Relaxed structures: Fd-3m ZnCr2O4(100) on F-43m AlAs(100)

1 cell of ZnCr2O4(100) on 2 of AlAs(100), with [01-1] along [001]; the film is strained by −2.8% and −3.9% in the plane and +4.1% along its normal. The learned potential PET-MAD placed the film on the substrate, for up to three pairs of terminations. DFT then relaxed up to 6 Å on each side of the interface, with the rest of the substrate held and the rest of the film rigid, and the same atoms of each slab alone.

The interface (14 Al, 14 As, 18 Cr, 36 O and 9 Zn atoms), relaxed in r2SCAN+rVV10:
91
Lattice="4.0073 4.0073 0 -4.0073 4.0073 0 0 0 53.76" pbc="T T F"
As -2.001 3.984 6.752
Al -3.483 4.006 8.545
Al -0.526 4.009 8.549
As 0.004 2.005 9.861
As 0 6.012 9.864
Al 2.004 2.027 11.292
Al 2.005 5.987 11.29
As -2.004 4.007 12.702
As 2.004 4.007 12.702
Al 0 0 14.118
Al 0 4.007 14.118
As 0 2.004 15.535
As 0 6.011 15.535
Al -2.004 2.004 16.952
Al 2.004 2.004 16.952
As -2.004 4.007 18.369
As 2.004 4.007 18.369
Al 0 0 19.786
Al 0 4.007 19.786
As -0.013 2.024 21.202
As -0.019 6.021 21.22
Al 1.971 1.989 22.643
Al -2.012 2.14 22.629
As 2.03 4.083 23.88
As -2.074 4.082 24.242
Al 0.168 4.125 25.406
Al 3.747 4.238 25.603
O 0.298 5.373 26.656
As -0.057 2.247 26.845
O 2.812 3.575 26.962
Cr -1.495 5.822 27.175
Zn 1.565 4.718 28.073
O -1.479 5.531 29.024
O -3.292 3.693 29.145
Cr 0.573 1.601 29.288
Cr -1.415 3.54 29.291
O 0.568 3.603 29.449
O -1.4 1.604 29.486
Zn -0.391 6.668 30.295
O -1.366 3.588 31.241
O 0.525 1.671 31.265
Cr -1.432 1.608 31.442
Cr 0.588 3.639 31.418
O 2.536 3.657 31.588
O 0.62 5.594 31.588
Zn -2.431 4.627 32.498
O -1.477 1.553 33.43
O 0.623 3.691 33.431
Cr 2.577 3.624 33.573
Cr 0.574 5.628 33.574
O -3.482 3.557 33.716
O -1.381 5.694 33.716
Zn -0.427 2.62 34.661
O 2.656 3.582 35.599
O 0.496 5.67 35.599
Cr -3.433 3.623 35.744
Cr -1.429 5.627 35.744
O 0.653 1.578 35.89
O -1.507 3.666 35.889
Zn 1.576 4.625 36.827
O -3.385 3.691 37.772
O -1.477 5.56 37.772
Cr 0.574 1.62 37.915
Cr -1.43 3.623 37.914
O -1.381 1.687 38.057
O 0.526 3.557 38.058
Zn -0.427 6.627 39.003
O 0.496 1.663 39.94
O -1.351 3.582 39.94
Cr -1.429 1.62 40.085
Cr 0.574 3.623 40.085
O 2.5 3.666 40.231
O 0.653 5.586 40.231
Zn -2.481 4.574 41.163
O -1.488 1.558 42.114
O 0.65 3.683 42.117
Cr 2.596 3.649 42.249
Cr 0.562 5.637 42.248
O -1.424 5.72 42.335
O -3.524 3.553 42.431
Zn -0.321 2.508 43.341
Cr -1.552 5.593 44.249
O 0.413 5.613 44.19
O 2.629 3.495 44.508
O -1.416 3.692 44.49
O 0.632 1.398 44.664
Cr -3.416 3.478 44.664
Zn 1.364 4.626 45.627
Cr -1.055 3.141 46.321
O 1.287 6.575 46.392
O 0.448 3.65 46.946

The strained slab of Fd-3m ZnCr2O4(100) alone (18 Cr, 36 O and 9 Zn atoms), relaxed in r2SCAN+rVV10:
63
Lattice="4.0073 4.0073 0 -4.0073 4.0073 0 0 0 33.6" pbc="T T F"
O 0.379 5.633 6.898
O 1.339 2.552 7.379
Cr -0.882 6.508 7.683
Zn 1.406 4.581 8.036
O -3.411 3.759 8.951
Cr 0.636 1.759 9.108
O -1.395 1.714 9.28
Cr -1.524 3.669 9.323
O -1.421 5.631 9.296
O 0.424 3.667 9.497
Zn -0.306 6.813 10.406
O 0.474 1.678 11.181
O -1.45 3.592 11.234
Cr -1.454 1.63 11.35
Cr 0.519 3.644 11.416
O 2.477 3.703 11.57
O 0.612 5.607 11.577
Zn -2.486 4.703 12.469
O -1.496 1.586 13.4
O 0.603 3.724 13.401
Cr 2.558 3.657 13.543
Cr 0.555 5.661 13.544
O -3.501 3.59 13.686
O -1.4 5.727 13.686
Zn -0.447 2.653 14.631
O 2.637 3.615 15.568
O 0.477 5.703 15.569
Cr -3.452 3.657 15.713
Cr -1.449 5.66 15.714
O 0.633 1.612 15.86
O -1.527 3.699 15.859
Zn 1.557 4.659 16.797
O -3.404 3.724 17.742
O -1.496 5.594 17.741
Cr 0.555 1.654 17.885
Cr -1.449 3.657 17.884
O -1.4 1.72 18.027
O 0.507 3.59 18.027
Zn -0.447 6.661 18.972
O 0.477 1.696 19.91
O -1.371 3.615 19.91
Cr -1.449 1.653 20.055
Cr 0.555 3.657 20.055
O 2.481 3.699 20.2
O 0.633 5.619 20.201
Zn -2.501 4.608 21.133
O -1.507 1.591 22.084
O 0.631 3.717 22.087
Cr 2.577 3.682 22.218
Cr 0.543 5.67 22.218
O -1.443 5.753 22.304
O -3.543 3.586 22.401
Zn -0.34 2.541 23.311
Cr -1.571 5.626 24.218
O 0.394 5.647 24.16
O 2.61 3.529 24.478
O -1.436 3.725 24.46
O 0.613 1.432 24.634
Cr -3.435 3.512 24.634
Zn 1.345 4.659 25.597
Cr -1.075 3.175 26.291
O 1.268 6.608 26.362
O 0.429 3.683 26.916

The interface (14 Al, 14 As, 18 Cr, 36 O and 9 Zn atoms), relaxed in r2SCAN+rVV10:
91
Lattice="4.0073 4.0073 0 -4.0073 4.0073 0 0 0 53.76" pbc="T T F"
As -2.001 3.984 6.741
Al -3.483 4.006 8.534
Al -0.526 4.009 8.538
As 0.004 2.005 9.85
As 0 6.012 9.852
Al 2.004 2.027 11.281
Al 2.005 5.987 11.279
As -2.004 4.007 12.69
As 2.004 4.007 12.69
Al 0 0 14.107
Al 0 4.007 14.107
As 0 2.004 15.524
As 0 6.011 15.524
Al -2.004 2.004 16.941
Al 2.004 2.004 16.941
As -2.004 4.007 18.358
As 2.004 4.007 18.358
Al 0 0 19.774
Al 0 4.007 19.774
As -0.011 2.024 21.192
As -0.015 6.022 21.208
Al 1.975 1.988 22.631
Al -2.009 2.143 22.619
As 2.036 4.083 23.867
As -2.069 4.085 24.233
Al 0.174 4.124 25.394
Al 3.752 4.24 25.591
O 0.304 5.372 26.644
As -0.051 2.247 26.835
O 2.818 3.574 26.949
Cr -1.489 5.821 27.161
Zn 1.574 4.718 28.06
O -1.467 5.53 29.01
O -3.28 3.693 29.131
Cr 0.585 1.6 29.276
Cr -1.402 3.539 29.279
O 0.581 3.603 29.437
O -1.388 1.603 29.474
Zn -0.379 6.667 30.282
O -1.353 3.587 31.23
O 0.538 1.671 31.253
Cr -1.419 1.608 31.43
Cr 0.601 3.639 31.406
O 2.548 3.656 31.575
O 0.632 5.594 31.576
Zn -2.418 4.626 32.486
O -1.465 1.552 33.418
O 0.635 3.69 33.419
Cr 2.59 3.623 33.561
Cr 0.586 5.627 33.562
O -3.469 3.556 33.704
O -1.369 5.693 33.704
Zn -0.415 2.619 34.649
O 2.668 3.581 35.586
O 0.508 5.669 35.587
Cr -3.421 3.623 35.731
Cr -1.417 5.626 35.732
O 0.665 1.578 35.878
O -1.495 3.665 35.877
Zn 1.588 4.625 36.815
O -3.372 3.69 37.76
O -1.465 5.56 37.76
Cr 0.586 1.62 37.903
Cr -1.418 3.623 37.902
O -1.369 1.686 38.045
O 0.538 3.556 38.045
Zn -0.415 6.627 38.99
O 0.508 1.662 39.928
O -1.339 3.581 39.928
Cr -1.417 1.619 40.073
Cr 0.587 3.623 40.073
O 2.512 3.665 40.218
O 0.665 5.585 40.219
Zn -2.36 4.684 41.149
O -1.478 1.539 42.117
O 0.646 3.685 42.098
Cr 2.572 3.601 42.233
O -3.49 3.587 42.301
Cr 0.572 5.621 42.251
O -1.337 5.719 42.417
Zn -0.322 2.561 43.339
Cr -3.335 3.741 44.19
O 0.574 5.781 44.25
O 2.727 3.615 44.401
O -1.454 3.639 44.534
O 0.762 1.55 44.585
Cr -1.342 5.688 44.723
Zn 1.914 5.013 45.456
Cr -1.173 3.54 46.485
O -0.903 5.263 46.534
O -1.51 1.919 46.958

The strained slab of Fd-3m ZnCr2O4(100) alone (18 Cr, 36 O and 9 Zn atoms), relaxed in r2SCAN+rVV10:
63
Lattice="4.0073 4.0073 0 -4.0073 4.0073 0 0 0 33.6" pbc="T T F"
O 2.56 3.491 6.895
O -0.51 4.463 7.374
Cr -0.568 6.253 7.699
Zn 1.506 4.532 8.017
O -3.33 3.703 8.924
Cr -1.313 3.744 9.098
Cr 0.612 1.597 9.299
O -1.347 1.712 9.272
O -1.434 5.693 9.304
O 0.589 3.548 9.485
Zn -0.263 6.83 10.405
O 0.5 1.648 11.215
O -1.408 3.582 11.166
Cr -1.451 1.648 11.347
Cr 0.55 3.631 11.4
O 2.508 3.708 11.569
O 0.628 5.594 11.562
Zn -2.393 4.628 12.457
O -1.481 1.585 13.39
O 0.619 3.723 13.391
Cr 2.573 3.655 13.533
Cr 0.57 5.66 13.534
O -3.485 3.589 13.676
O -1.385 5.726 13.676
Zn -0.431 2.652 14.621
O 2.652 3.614 15.559
O 0.492 5.702 15.559
Cr -3.437 3.655 15.704
Cr -1.433 5.659 15.704
O 0.649 1.61 15.85
O -1.511 3.698 15.849
Zn 1.572 4.657 16.787
O -3.389 3.723 17.732
O -1.481 5.592 17.732
Cr 0.57 1.652 17.875
Cr -1.434 3.655 17.874
O -1.385 1.719 18.017
O 0.522 3.589 18.018
Zn -0.431 6.659 18.963
O 0.492 1.694 19.9
O -1.355 3.614 19.9
Cr -1.433 1.651 20.045
Cr 0.57 3.655 20.045
O 2.496 3.698 20.191
O 0.649 5.617 20.191
Zn -2.377 4.716 21.121
O -1.494 1.572 22.089
O 0.63 3.718 22.07
Cr 2.556 3.633 22.205
Cr 0.555 5.653 22.223
O -3.507 3.619 22.274
O -1.354 5.752 22.389
Zn -0.338 2.593 23.311
Cr -3.351 3.774 24.162
O 0.558 5.813 24.222
O 2.711 3.647 24.373
O -1.47 3.671 24.506
O 0.746 1.583 24.557
Cr -1.358 5.721 24.695
Zn 1.898 5.046 25.428
Cr -1.19 3.573 26.457
O -0.919 5.296 26.506
O -1.527 1.952 26.93

The interface (14 Al, 14 As, 18 Cr, 36 O and 9 Zn atoms), relaxed in r2SCAN+rVV10:
91
Lattice="4.0073 4.0073 0 -4.0073 4.0073 0 0 0 53.76" pbc="T T F"
As -2.002 3.728 7.441
As 2.004 4.293 7.443
Al 2.007 2.007 7.619
Al -4.006 4.005 8.912
Al 0 4.005 8.912
As 0.015 2 10.362
As -0.015 6.009 10.362
Al -2.004 2.004 11.775
Al 2.004 2.004 11.775
As -2.004 4.007 13.192
As 2.004 4.007 13.192
Al 0 0 14.609
Al 0 4.007 14.609
As 0 2.004 16.026
As 0 6.011 16.026
Al -2.004 2.004 17.442
Al 2.004 2.004 17.442
As -2.004 4.007 18.859
As 2.004 4.007 18.859
Al 0.004 0.019 20.297
Al 0.001 4.01 20.259
As 0.01 2.05 21.712
As 0.027 5.993 21.675
Al -2.003 2.018 23.133
Al -1.958 6.023 23.099
As -2.172 4.044 24.503
As 2.173 4.006 24.528
Al 0.005 3.976 25.656
Cr 0.026 0.3 26.224
O -0.134 2.236 26.254
O 0.041 5.409 26.658
Zn -1.195 2.476 27.757
O 3.556 3.791 28.186
O 1.698 1.824 28.466
Cr -0.384 5.747 28.469
Cr 1.663 3.692 28.703
O -0.301 3.8 28.836
O 1.566 5.698 28.841
Zn 0.623 0.75 29.636
O 1.576 3.817 30.616
O -0.346 5.745 30.584
Cr -0.391 3.788 30.789
Cr 1.593 5.786 30.792
O -0.445 1.81 30.923
O -2.35 3.735 30.931
Zn 2.643 2.751 31.851
O -0.441 3.72 32.78
O 1.659 5.857 32.78
Cr -0.393 1.783 32.922
Cr -2.397 3.787 32.924
O 1.562 1.716 33.066
O 3.663 3.853 33.066
Zn 0.609 4.787 34.011
O -0.315 1.741 34.948
O -2.475 3.829 34.949
Cr 1.611 1.783 35.093
Cr 3.614 3.786 35.093
O 1.689 3.745 35.239
O -0.471 5.833 35.239
Zn -1.395 2.784 36.176
O 1.659 1.85 37.122
O 3.567 3.72 37.121
Cr 1.611 3.787 37.265
Cr -0.393 5.79 37.264
O -0.345 3.853 37.407
O 1.562 5.723 37.407
Zn 0.609 0.779 38.352
O 1.533 3.829 39.29
O -0.315 5.748 39.289
Cr -0.393 3.786 39.435
Cr 1.611 5.79 39.435
O -0.471 1.825 39.58
O -2.318 3.745 39.581
Zn 2.671 2.844 40.511
O -0.454 3.707 41.478
O 1.67 5.852 41.46
Cr -0.411 1.761 41.594
Cr -2.412 3.781 41.613
O 1.541 1.747 41.663
O 3.694 3.879 41.778
Zn 0.702 4.728 42.7
Cr 1.697 1.901 43.552
O -2.409 3.941 43.612
O -0.256 1.774 43.763
O 1.786 3.717 43.947
O -0.429 5.806 43.896
Cr 3.69 3.848 44.085
Zn -1.069 3.173 44.818
Cr -0.149 5.707 45.847
O 0.122 7.43 45.895
O -0.486 4.087 46.32
